Relaxed structures from a DFT study of Cu substituting for Co at the Σ11 (113)[1-10] symmetric tilt grain boundary in fluorite CoSi2

They can include metastable forms and reference structures, such as a clean host or a free molecule. Learned potentials proposed many of the starting structures, and made any amorphous part.

A periodic cell (Co31CuSi64), relaxed in r2SCAN:
96
Lattice="10.6311 0 0 0 10.6311 0 0 0 10.6311" pbc="T T T"
Si 1.314 1.333 1.325
Si 9.307 1.337 1.33
Si 1.323 3.993 1.325
Si 3.979 3.999 1.326
Si 6.641 4.002 1.33
Si 9.298 3.989 1.321
Si 1.325 6.646 1.321
Si 3.977 6.639 1.33
Si 6.642 6.636 1.325
Si 9.296 6.65 1.325
Si 1.312 9.305 1.33
Si 9.308 9.301 1.325
Si 3.939 1.377 1.37
Si 6.681 1.371 1.364
Si 3.941 9.262 1.364
Si 6.68 9.266 1.369
Co 2.657 0.003 2.649
Co 7.964 0.004 2.65
Co 5.31 2.657 2.649
Co 5.31 7.981 2.649
Co 10.626 2.664 2.656
Co 2.65 5.319 2.656
Co 7.969 5.319 2.655
Co 10.625 7.975 2.655
Si 1.323 1.333 3.985
Si 3.98 1.333 3.992
Si 6.64 1.337 3.995
Si 9.298 1.329 3.98
Si 1.324 3.988 3.982
Si 3.982 3.992 3.985
Si 6.638 3.988 3.981
Si 9.296 3.993 3.985
Si 3.984 6.646 3.981
Si 6.636 6.65 3.985
Si 9.298 6.644 3.981
Si 1.322 6.651 3.986
Si 1.324 9.305 3.98
Si 3.978 9.306 3.995
Si 6.642 9.301 3.991
Si 9.296 9.31 3.985
Co 5.31 0.004 5.312
Co 10.626 0.004 5.311
Co 2.651 2.663 5.312
Co 7.97 2.663 5.311
Co 5.31 5.319 5.312
Co 10.626 5.319 5.311
Co 2.651 7.975 5.311
Co 7.97 7.975 5.311
Si 1.324 1.328 6.638
Si 3.978 1.337 6.632
Si 6.643 1.333 6.628
Si 9.296 1.334 6.643
Si 1.322 3.994 6.642
Si 3.984 3.988 6.639
Si 6.636 3.992 6.643
Si 9.299 3.988 6.637
Si 1.324 6.645 6.638
Si 3.983 6.65 6.642
Si 6.638 6.646 6.639
Si 9.296 6.65 6.641
Si 1.323 9.309 6.643
Si 3.98 9.301 6.628
Si 6.641 9.306 6.632
Si 9.297 9.305 6.638
Co 2.656 0.003 7.973
Co 7.964 0.004 7.974
Co 5.311 2.657 7.974
Co 10.626 2.663 7.967
Co 2.651 5.319 7.968
Co 7.97 5.319 7.967
Co 5.31 7.981 7.974
Co 10.625 7.975 7.967
Si 1.313 1.337 9.298
Si 9.309 1.333 9.293
Si 3.94 1.372 9.254
Si 6.68 1.376 9.259
Si 1.325 3.988 9.298
Si 3.978 4.003 9.298
Si 6.643 3.999 9.293
Si 9.296 3.993 9.302
Si 1.322 6.65 9.302
Si 3.98 6.636 9.293
Si 6.641 6.639 9.297
Si 9.298 6.646 9.298
Si 1.314 9.301 9.293
Si 3.939 9.267 9.259
Si 6.682 9.261 9.253
Si 9.307 9.305 9.297
Cu 5.31 0.004 10.627
Co 10.626 0.004 10.627
Co 2.657 2.657 10.627
Co 7.964 2.657 10.627
Co 5.31 5.319 10.627
Co 10.626 5.319 10.627
Co 2.657 7.981 10.627
Co 7.963 7.982 10.627

A periodic cell (Co59CuSi120), relaxed in r2SCAN with the first 26 atoms held:
180
Lattice="9.3966 6.233 0 -5.638 6.233 0 0 0 24.167" pbc="T T T"
Si -1.751 3.025 0.036
Si 1.753 2.995 0.038
Si 3.632 9.229 0.038
Si 0.128 9.258 0.036
Si -3.774 4.719 1.103
Si 3.744 4.719 1.103
Si 0.012 4.784 1.135
Si 1.891 11.017 1.135
Si -1.89 6.442 1.382
Si 5.627 6.442 1.382
Si 0.009 0.153 1.489
Si 1.889 6.386 1.489
Si 1.903 6.186 22.574
Si 3.783 12.419 22.574
Si -1.891 6.326 22.694
Si 5.626 6.326 22.694
Co -0.003 2.228 22.853
Co 1.876 8.461 22.853
Si -3.765 4.527 23.04
Si 3.752 4.527 23.04
Si -0.001 4.692 23.037
Si 1.878 10.925 23.037
Co -3.831 6.83 24.094
Co 3.687 6.83 24.094
Co 0.06 6.886 24.142
Co 7.578 6.886 24.142
Co -1.873 4.11 2.029
Co 5.644 4.11 2.029
Co 1.869 4.045 2.051
Co 3.749 10.28 2.053
Si 1.882 1.767 2.285
Si -0.001 8.034 2.283
Si 3.762 8.001 2.287
Si 7.516 8.034 2.283
Si -0.014 3.49 3.284
Si 3.768 3.489 3.268
Si 1.868 9.727 3.286
Si 5.647 9.726 3.273
Co -1.876 7.443 3.447
Co -0.004 1.215 3.479
Co 5.643 7.446 3.452
Co 1.876 7.45 3.48
Si -1.881 5.203 4.049
Si 1.875 5.197 4.04
Si 5.641 5.204 4.048
Si 3.758 11.429 4.044
Si -3.754 6.883 4.718
Si -0.008 6.895 4.739
Si 3.764 6.886 4.719
Si 7.511 6.897 4.742
Co -3.758 4.634 5.248
Co -0.007 4.638 5.249
Co 3.758 4.633 5.237
Co 1.879 10.874 5.255
Si -0.007 2.333 5.549
Si -1.876 8.559 5.538
Si 1.874 8.568 5.547
Si 5.644 8.561 5.544
Si -1.883 4.068 6.437
Si 1.876 4.055 6.41
Si 5.635 4.065 6.423
Si 3.759 10.3 6.426
Co 1.878 1.751 6.718
Co 3.757 7.991 6.723
Co -0.005 8.003 6.757
Co 7.516 8.005 6.765
Si -3.766 5.742 7.243
Si -0.004 5.747 7.232
Si 3.749 5.748 7.216
Si 7.53 5.749 7.237
Si 0.006 1.203 7.949
Si -1.889 7.428 7.945
Si 1.88 7.436 7.936
Si 5.631 7.437 7.949
Co -1.882 5.193 8.502
Co 1.864 5.178 8.472
Co 5.641 5.192 8.482
Co 3.759 11.424 8.507
Si -1.882 2.908 8.734
Si 1.876 2.861 8.667
Si 0 9.13 8.725
Si 3.765 9.112 8.669
Si 3.816 4.565 9.556
Si -3.686 4.62 9.691
Si -0.064 4.62 9.664
Si 1.814 10.86 9.656
Co 0.034 2.348 10.005
Co -1.905 8.517 9.999
Co 5.61 8.546 10.006
Co 1.909 8.584 9.995
Si 1.804 6.328 10.409
Si -0.038 0.071 10.492
Si 5.67 6.209 10.523
Si -1.856 6.15 10.606
Co 1.926 4.065 10.76
Co 3.754 10.263 10.777
Si 1.879 1.543 10.941
Si 3.758 7.822 10.959
Si 0 7.974 10.961
Si 7.523 7.974 10.955
Co 0.102 5.672 12.012
Co 7.548 5.673 12.013
Si 3.543 3.087 12.138
Si 0.16 3.278 12.119
Cu 3.697 5.514 12.075
Co -3.815 5.605 12.051
Si 1.971 9.526 12.122
Si 5.532 9.488 12.117
Si 1.868 1.442 13.222
Si 3.734 7.718 13.213
Si 0.008 7.772 13.189
Si 7.537 7.787 13.181
Si -1.86 6.02 13.462
Si 5.695 6.075 13.556
Si 3.737 12.328 13.563
Si 1.834 6.144 13.653
Co 0.014 2.206 14.131
Co -1.887 8.341 14.145
Co 5.623 8.377 14.113
Co 1.885 8.456 14.14
Si -3.758 4.452 14.376
Si -0.002 4.473 14.389
Si 1.888 10.718 14.4
Si 3.771 4.386 14.47
Si 1.882 2.74 15.392
Si -1.887 2.755 15.365
Si -0.006 8.977 15.383
Si 3.771 9.001 15.379
Co -1.882 5.031 15.541
Co 1.887 5.026 15.581
Co 5.641 5.028 15.568
Co 3.769 11.279 15.568
Si 0.007 1.061 16.137
Si 1.882 7.29 16.142
Si 5.639 7.279 16.143
Si -1.882 7.267 16.164
Si -3.751 5.588 16.837
Si -0.005 5.594 16.82
Si 7.52 5.602 16.823
Si 3.768 5.593 16.857
Co 0.002 7.841 17.347
Co 3.762 7.85 17.346
Co 7.518 7.851 17.336
Co 1.882 1.609 17.362
Si -1.883 3.922 17.639
Si 3.766 10.155 17.643
Si 1.885 3.911 17.654
Si 5.634 3.915 17.654
Si -0.003 2.188 18.522
Si -1.873 8.413 18.539
Si 1.882 8.423 18.522
Si 5.643 8.417 18.529
Co 0.001 4.498 18.818
Co 1.883 10.732 18.817
Co -3.755 4.482 18.855
Co 3.76 4.481 18.862
Si -3.766 6.738 19.347
Si 0.008 6.741 19.344
Si 3.753 6.74 19.34
Si 7.526 6.744 19.335
Si -1.872 5.053 20.045
Si 1.875 5.054 20.043
Si 5.647 5.054 20.047
Si 3.756 11.286 20.041
Co -0.001 1.068 20.596
Co -1.877 7.288 20.599
Co 1.881 7.302 20.595
Co 5.642 7.291 20.591
Si 3.764 3.345 20.832
Si -0.007 3.384 20.764
Si 1.875 9.619 20.765
Si 5.643 9.58 20.828
Si 1.951 1.624 21.769
Si -0.078 7.878 21.786
Si 3.832 7.857 21.767
Si 7.438 7.878 21.786
Co 1.85 3.908 22.084
Co -1.854 3.958 22.098
Co 5.663 3.959 22.098
Co 3.73 10.141 22.084

A periodic cell (Co59CuSi120), relaxed in r2SCAN with the first 26 atoms held:
180
Lattice="9.3966 6.233 0 -5.638 6.233 0 0 0 24.167" pbc="T T T"
Si -1.751 3.025 0.036
Si 1.753 2.995 0.038
Si 3.632 9.229 0.038
Si 0.128 9.258 0.036
Si -3.774 4.719 1.103
Si 3.744 4.719 1.103
Si 0.012 4.784 1.135
Si 1.891 11.017 1.135
Si -1.89 6.442 1.382
Si 5.627 6.442 1.382
Si 0.009 0.153 1.489
Si 1.889 6.386 1.489
Si 1.903 6.186 22.574
Si 3.783 12.419 22.574
Si -1.891 6.326 22.694
Si 5.626 6.326 22.694
Co -0.003 2.228 22.853
Co 1.876 8.461 22.853
Si -3.765 4.527 23.04
Si 3.752 4.527 23.04
Si -0.001 4.692 23.037
Si 1.878 10.925 23.037
Co -3.831 6.83 24.094
Co 3.687 6.83 24.094
Co 0.06 6.886 24.142
Co 7.578 6.886 24.142
Co -1.872 4.11 2.033
Co 5.643 4.11 2.033
Co 1.87 4.045 2.053
Co 3.749 10.279 2.054
Si 1.884 1.765 2.285
Si -0.001 8.032 2.284
Si 3.762 8.001 2.288
Si 7.516 8.032 2.284
Si -0.011 3.491 3.291
Si 3.767 3.489 3.275
Si 1.868 9.728 3.289
Si 5.647 9.724 3.275
Co -0.002 1.215 3.479
Co -1.875 7.44 3.453
Co 1.877 7.448 3.482
Co 5.643 7.442 3.451
Si 1.878 5.195 4.037
Si 3.758 11.424 4.05
Si -1.873 5.196 4.056
Si 5.636 5.199 4.053
Si -3.755 6.873 4.717
Si -0.006 6.891 4.733
Si 3.767 6.882 4.713
Si 7.513 6.891 4.74
Co -3.754 4.627 5.255
Co 0.004 4.63 5.271
Co 3.754 4.625 5.258
Co 1.874 10.873 5.263
Si -1.872 8.545 5.54
Si 1.877 8.572 5.541
Si 5.648 8.554 5.543
Si -0.009 2.314 5.551
Si -1.887 4.05 6.444
Si 1.881 4.002 6.388
Si 5.641 4.056 6.442
Si 3.759 10.292 6.429
Co 1.881 1.728 6.726
Co 3.764 7.987 6.721
Co -0.001 7.999 6.761
Co 7.516 7.989 6.767
Si -0.05 5.76 7.217
Si 3.816 5.763 7.206
Si -3.76 5.719 7.259
Si 7.516 5.729 7.263
Si 1.889 7.489 7.919
Si -0.004 1.171 7.951
Si -1.884 7.417 7.957
Si 5.64 7.426 7.961
Co -1.857 5.182 8.525
Cu 1.889 5.196 8.489
Co 5.612 5.179 8.528
Co 3.757 11.399 8.511
Si 1.883 2.775 8.685
Si -1.883 2.885 8.74
Si -0.01 9.118 8.744
Si 3.778 9.09 8.68
Si -3.685 4.596 9.691
Si 1.81 10.827 9.674
Si -0.156 4.589 9.805
Si 3.933 4.561 9.837
Co 0.03 2.323 10.001
Co -1.909 8.498 10.023
Co 1.906 8.511 9.994
Co 5.625 8.513 10.015
Si -0.024 0.042 10.495
Si -1.897 6.151 10.64
Si 5.679 6.16 10.632
Co 1.883 4.045 10.679
Si 1.862 6.296 10.66
Co 3.756 10.227 10.77
Si 1.867 1.551 10.976
Si 3.779 7.789 10.963
Si -0.004 7.933 10.965
Si 7.531 7.938 10.964
Co 0.046 5.633 12.039
Co 7.593 5.645 12.014
Si 0.123 3.237 12.125
Si 3.619 3.21 12.127
Co -3.831 5.594 12.061
Co 3.71 5.578 12.074
Si 2.005 9.479 12.122
Si 5.516 9.457 12.124
Si 1.861 1.464 13.231
Si 3.75 7.7 13.226
Si 0.007 7.769 13.196
Si 7.535 7.761 13.194
Si -1.881 6.041 13.485
Si 5.656 6.039 13.483
Si 1.869 6.102 13.591
Si 3.746 12.329 13.583
Co 0.008 2.206 14.146
Co -1.892 8.375 14.122
Co 1.888 8.431 14.139
Co 5.634 8.37 14.12
Si -3.76 4.445 14.379
Si 3.757 4.449 14.381
Si -0.003 4.483 14.381
Si 1.878 10.709 14.382
Si -1.89 2.759 15.366
Si 1.888 2.761 15.383
Si -0.01 8.992 15.366
Si 3.77 8.99 15.379
Co -1.887 5.039 15.545
Co 5.634 5.037 15.545
Co 1.881 5.037 15.576
Co 3.761 11.268 15.574
Si 0.001 1.055 16.14
Si -1.883 7.281 16.146
Si 1.881 7.291 16.141
Si 5.636 7.281 16.144
Si -3.754 5.59 16.838
Si -0.008 5.601 16.813
Si 3.765 5.59 16.836
Si 7.511 5.6 16.813
Co -0.002 7.853 17.339
Co 7.516 7.851 17.34
Co 1.881 1.614 17.351
Co 3.761 7.847 17.35
Si -1.886 3.925 17.637
Si 1.883 3.919 17.645
Si 5.632 3.925 17.638
Si 3.763 10.152 17.644
Si -0.002 2.192 18.519
Si -1.877 8.418 18.532
Si 1.878 8.425 18.519
Si 5.641 8.417 18.531
Co -0.001 4.502 18.814
Co 1.879 10.734 18.814
Co -3.757 4.482 18.855
Co 3.76 4.483 18.855
Si -3.767 6.74 19.34
Si 0.007 6.745 19.335
Si 3.751 6.74 19.34
Si 7.524 6.744 19.336
Si -1.873 5.054 20.044
Si 1.874 5.055 20.039
Si 5.644 5.054 20.044
Si 3.754 11.287 20.039
Co 0 1.07 20.593
Co -1.877 7.29 20.593
Co 1.879 7.303 20.593
Co 5.641 7.29 20.593
Si 3.764 3.348 20.828
Si -0.008 3.386 20.762
Si 1.872 9.62 20.762
Si 5.644 9.58 20.828
Si 1.951 1.624 21.767
Si -0.079 7.878 21.784
Si 3.83 7.857 21.766
Si 7.438 7.878 21.785
Co 1.85 3.908 22.082
Co -1.854 3.959 22.097
Co 5.663 3.959 22.097
Co 3.729 10.141 22.083

A periodic cell (Co59CuSi120), relaxed in r2SCAN with the first 26 atoms held:
180
Lattice="9.3966 6.233 0 -5.638 6.233 0 0 0 24.167" pbc="T T T"
Si -1.751 3.025 0.036
Si 1.753 2.995 0.038
Si 3.632 9.229 0.038
Si 0.128 9.258 0.036
Si -3.774 4.719 1.103
Si 3.744 4.719 1.103
Si 0.012 4.784 1.135
Si 1.891 11.017 1.135
Si -1.89 6.442 1.382
Si 5.627 6.442 1.382
Si 0.009 0.153 1.489
Si 1.889 6.386 1.489
Si 1.903 6.186 22.574
Si 3.783 12.419 22.574
Si -1.891 6.326 22.694
Si 5.626 6.326 22.694
Co -0.003 2.228 22.853
Co 1.876 8.461 22.853
Si -3.765 4.527 23.04
Si 3.752 4.527 23.04
Si -0.001 4.692 23.037
Si 1.878 10.925 23.037
Co -3.831 6.83 24.094
Co 3.687 6.83 24.094
Co 0.06 6.886 24.142
Co 7.578 6.886 24.142
Co -1.872 4.11 2.029
Co 5.644 4.11 2.028
Co 1.869 4.045 2.053
Co 3.749 10.279 2.052
Si 1.882 1.767 2.286
Si -0.001 8.033 2.283
Si 3.761 8.001 2.286
Si 7.517 8.033 2.283
Si -0.013 3.494 3.287
Si 3.768 3.49 3.27
Si 1.867 9.722 3.283
Si 5.649 9.724 3.269
Co -1.874 7.444 3.448
Co 5.643 7.445 3.449
Co -0.003 1.217 3.482
Co 1.877 7.447 3.478
Si -1.875 5.203 4.048
Si 1.876 5.195 4.044
Si 5.638 5.203 4.046
Si 3.759 11.429 4.041
Si -3.751 6.884 4.718
Si -0.006 6.895 4.739
Si 3.765 6.883 4.718
Si 7.511 6.896 4.741
Co -3.754 4.632 5.24
Co 3.759 4.632 5.242
Co 1.876 10.869 5.246
Co -0.002 4.64 5.258
Si -0.004 2.335 5.549
Si -1.873 8.558 5.54
Si 1.877 8.563 5.546
Si 5.643 8.56 5.542
Si -1.882 4.071 6.438
Si 1.88 4.061 6.423
Si 5.634 4.061 6.424
Si 3.761 10.288 6.408
Co 1.883 1.755 6.72
Co 3.759 7.982 6.722
Co 0 7.999 6.757
Co 7.515 8.008 6.763
Si -3.755 5.745 7.227
Si 0.007 5.744 7.248
Si 3.747 5.74 7.232
Si 7.527 5.753 7.214
Si 0.008 1.206 7.936
Si 1.884 7.424 7.941
Si -1.884 7.431 7.951
Si 5.632 7.436 7.952
Co -1.882 5.198 8.505
Co 1.88 5.177 8.501
Co 5.632 5.191 8.481
Co 3.772 11.413 8.468
Si -1.887 2.914 8.733
Si 1.89 2.868 8.668
Si -0.012 9.123 8.73
Si 3.773 9.098 8.665
Si 1.827 10.802 9.53
Si -3.688 4.611 9.684
Si -0.068 4.635 9.675
Si 3.834 4.599 9.675
Co 0.027 2.354 9.996
Co -1.897 8.525 10.009
Co 5.611 8.54 10.022
Co 1.911 8.562 9.987
Si 0.028 0.094 10.404
Si 5.634 6.189 10.528
Si 1.857 6.288 10.484
Si -1.873 6.161 10.61
Co 1.893 4.018 10.77
Co 3.716 10.303 10.755
Si 3.757 7.779 10.945
Si 1.888 1.575 10.953
Si 0.01 7.953 10.96
Si 7.527 7.986 10.955
Cu 7.591 5.6 12.031
Co 0.072 5.661 12.009
Si 3.662 3.231 12.121
Si 0.145 3.283 12.127
Co -3.861 5.635 12.069
Co 3.737 5.595 12.063
Si 2.083 9.364 12.136
Si 5.44 9.504 12.119
Si 1.875 1.499 13.216
Si 3.739 7.687 13.218
Si 0.015 7.754 13.192
Si 7.541 7.793 13.189
Si -1.879 6.047 13.467
Si 1.875 6.079 13.569
Si 5.609 6.063 13.554
Si 3.783 12.382 13.661
Co 0.012 2.227 14.144
Co -1.88 8.374 14.121
Co 5.631 8.383 14.102
Co 1.889 8.413 14.161
Si 3.753 4.439 14.392
Si -3.755 4.453 14.386
Si -0.008 4.499 14.384
Si 1.869 10.662 14.47
Si -1.893 2.771 15.368
Si 1.896 2.759 15.388
Si -0.013 8.979 15.377
Si 3.777 8.982 15.389
Co -1.888 5.048 15.544
Co 1.88 5.034 15.574
Co 5.625 5.032 15.569
Co 3.76 11.262 15.586
Si 0.004 1.062 16.143
Si -1.879 7.284 16.148
Si 5.634 7.283 16.14
Si 1.878 7.281 16.155
Si -3.753 5.593 16.845
Si -0.008 5.601 16.816
Si 3.759 5.589 16.847
Si 7.509 5.606 16.834
Co 7.514 7.856 17.335
Co 1.881 1.614 17.353
Co -0.002 7.849 17.351
Co 3.762 7.844 17.354
Si -1.886 3.929 17.639
Si 1.884 3.919 17.649
Si 5.63 3.918 17.652
Si 3.762 10.147 17.655
Si -0.003 2.192 18.52
Si -1.879 8.417 18.536
Si 1.881 8.421 18.526
Si 5.642 8.417 18.533
Co -0.001 4.501 18.816
Co 1.878 10.733 18.822
Co -3.758 4.483 18.857
Co 3.758 4.483 18.862
Si -3.765 6.74 19.343
Si 0.006 6.743 19.342
Si 3.751 6.74 19.345
Si 7.523 6.746 19.336
Si -1.873 5.054 20.046
Si 1.873 5.055 20.042
Si 5.643 5.055 20.049
Si 3.754 11.288 20.043
Co -0.001 1.07 20.593
Co -1.877 7.29 20.597
Co 1.878 7.301 20.598
Co 5.641 7.291 20.595
Si 3.764 3.346 20.831
Si -0.009 3.387 20.764
Si 1.872 9.617 20.766
Si 5.644 9.581 20.83
Si 1.95 1.624 21.768
Si -0.08 7.878 21.788
Si 3.83 7.857 21.768
Si 7.438 7.879 21.786
Co 1.85 3.908 22.083
Co -1.854 3.96 22.098
Co 5.662 3.959 22.099
Co 3.729 10.141 22.084

A periodic cell (Co59CuSi120), relaxed in r2SCAN with the first 26 atoms held:
180
Lattice="9.3966 6.233 0 -5.638 6.233 0 0 0 24.167" pbc="T T T"
Si -1.751 3.025 0.036
Si 1.753 2.995 0.038
Si 3.632 9.229 0.038
Si 0.128 9.258 0.036
Si -3.774 4.719 1.103
Si 3.744 4.719 1.103
Si 0.012 4.784 1.135
Si 1.891 11.017 1.135
Si -1.89 6.442 1.382
Si 5.627 6.442 1.382
Si 0.009 0.153 1.489
Si 1.889 6.386 1.489
Si 1.903 6.186 22.574
Si 3.783 12.419 22.574
Si -1.891 6.326 22.694
Si 5.626 6.326 22.694
Co -0.003 2.228 22.853
Co 1.876 8.461 22.853
Si -3.765 4.527 23.04
Si 3.752 4.527 23.04
Si -0.001 4.692 23.037
Si 1.878 10.925 23.037
Co -3.831 6.83 24.094
Co 3.687 6.83 24.094
Co 0.06 6.886 24.142
Co 7.578 6.886 24.142
Co -1.873 4.109 2.03
Co 5.644 4.109 2.03
Co 1.87 4.045 2.053
Co 3.749 10.278 2.053
Si 1.882 1.766 2.287
Si -0.001 8.032 2.285
Si 3.761 7.999 2.288
Si 7.515 8.032 2.284
Si -0.013 3.49 3.288
Si 3.768 3.489 3.274
Si 1.867 9.723 3.289
Si 5.647 9.722 3.273
Co -0.004 1.213 3.48
Co -1.875 7.442 3.45
Co 1.876 7.446 3.481
Co 5.642 7.441 3.451
Si 1.877 5.192 4.047
Si 3.755 11.425 4.047
Si -1.879 5.198 4.052
Si 5.639 5.198 4.053
Si -3.754 6.878 4.717
Si -0.007 6.89 4.742
Si 3.764 6.879 4.721
Si 7.51 6.889 4.741
Co -3.759 4.627 5.248
Co 3.759 4.628 5.25
Co -0.004 4.634 5.258
Co 1.876 10.867 5.26
Si -1.875 8.554 5.544
Si 5.641 8.553 5.545
Si -0.007 2.327 5.551
Si 1.874 8.561 5.552
Si -1.885 4.058 6.437
Si 1.878 4.053 6.425
Si 5.634 4.061 6.44
Si 3.758 10.285 6.427
Co 1.878 1.742 6.719
Co 3.758 7.977 6.725
Co -0.002 7.995 6.762
Co 7.513 7.992 6.761
Si -3.769 5.732 7.243
Si 0.005 5.738 7.246
Si 3.751 5.733 7.245
Si 7.523 5.736 7.25
Si 0.003 1.185 7.941
Si -1.888 7.42 7.945
Si 1.882 7.423 7.947
Si 5.63 7.421 7.954
Co -1.886 5.183 8.5
Co 1.877 5.174 8.5
Co 5.636 5.184 8.506
Co 3.756 11.402 8.504
Si -1.89 2.892 8.734
Si 1.884 2.857 8.665
Si -0.005 9.126 8.736
Si 3.764 9.087 8.675
Si -3.683 4.593 9.692
Si -0.072 4.612 9.661
Si 3.833 4.594 9.683
Si 1.808 10.844 9.677
Co 0.026 2.329 9.983
Co -1.906 8.51 9.999
Co 5.613 8.513 10.012
Co 1.906 8.56 10.001
Si -0.028 0.053 10.479
Si 1.853 6.288 10.482
Si -1.872 6.147 10.596
Si 5.653 6.148 10.604
Co 1.878 4.016 10.758
Co 3.76 10.244 10.769
Si 1.876 1.541 10.931
Si 3.76 7.778 10.951
Si 0 7.945 10.952
Si 7.525 7.943 10.951
Co 0.047 5.641 12.02
Co 7.597 5.646 12.021
Si 0.119 3.234 12.094
Si 3.627 3.206 12.092
Co -3.828 5.596 12.055
Co 3.714 5.579 12.063
Si 2.012 9.475 12.124
Si 5.512 9.458 12.116
Si 1.857 1.47 13.191
Si 3.762 7.696 13.216
Si -0.003 7.765 13.183
Si 7.546 7.767 13.183
Si 5.678 6.047 13.456
Si -1.9 6.052 13.455
Si 1.866 6.091 13.467
Si 3.75 12.33 13.578
Co 0.021 2.226 14.137
Co -1.902 8.39 14.111
Co 1.887 8.388 14.141
Co 5.642 8.372 14.111
Si -0.062 4.496 14.282
Si 3.826 4.454 14.283
Si -3.757 4.446 14.375
Si 1.878 10.689 14.383
Si 1.887 2.687 15.385
Si -1.885 2.759 15.362
Si -0.014 8.994 15.356
Si 3.779 8.993 15.369
Co -1.87 5.046 15.53
Co 5.623 5.042 15.533
Cu 1.889 5.046 15.56
Co 3.76 11.264 15.564
Si -0.004 1.045 16.131
Si -1.884 7.285 16.137
Si 5.649 7.293 16.137
Si 1.886 7.359 16.174
Si -3.752 5.581 16.826
Si -0.059 5.626 16.844
Si 7.51 5.599 16.805
Si 3.825 5.622 16.87
Co 0 7.856 17.337
Co 7.52 7.851 17.336
Co 1.881 1.596 17.354
Co 3.766 7.854 17.351
Si -1.891 3.918 17.634
Si 5.643 3.92 17.636
Si 3.764 10.156 17.642
Si 1.884 3.867 17.685
Si -0.004 2.177 18.524
Si -1.873 8.408 18.536
Si 1.882 8.437 18.53
Si 5.647 8.419 18.532
Co 0.009 4.499 18.797
Co 3.752 4.482 18.836
Co 1.879 10.741 18.813
Co -3.755 4.483 18.851
Si -3.767 6.735 19.347
Si 0.007 6.745 19.342
Si 3.754 6.745 19.348
Si 7.526 6.747 19.338
Si -1.867 5.053 20.04
Si 1.875 5.06 20.048
Si 5.641 5.056 20.041
Si 3.755 11.289 20.039
Co 0 1.071 20.597
Co -1.875 7.29 20.594
Co 1.879 7.305 20.592
Co 5.641 7.291 20.594
Si 3.764 3.349 20.824
Si -0.006 3.388 20.758
Si 1.873 9.625 20.764
Si 5.643 9.582 20.827
Si 1.952 1.623 21.768
Si -0.079 7.879 21.787
Si 3.831 7.859 21.768
Si 7.437 7.878 21.787
Co 1.85 3.908 22.08
Co -1.853 3.96 22.093
Co 5.661 3.961 22.093
Co 3.729 10.142 22.082
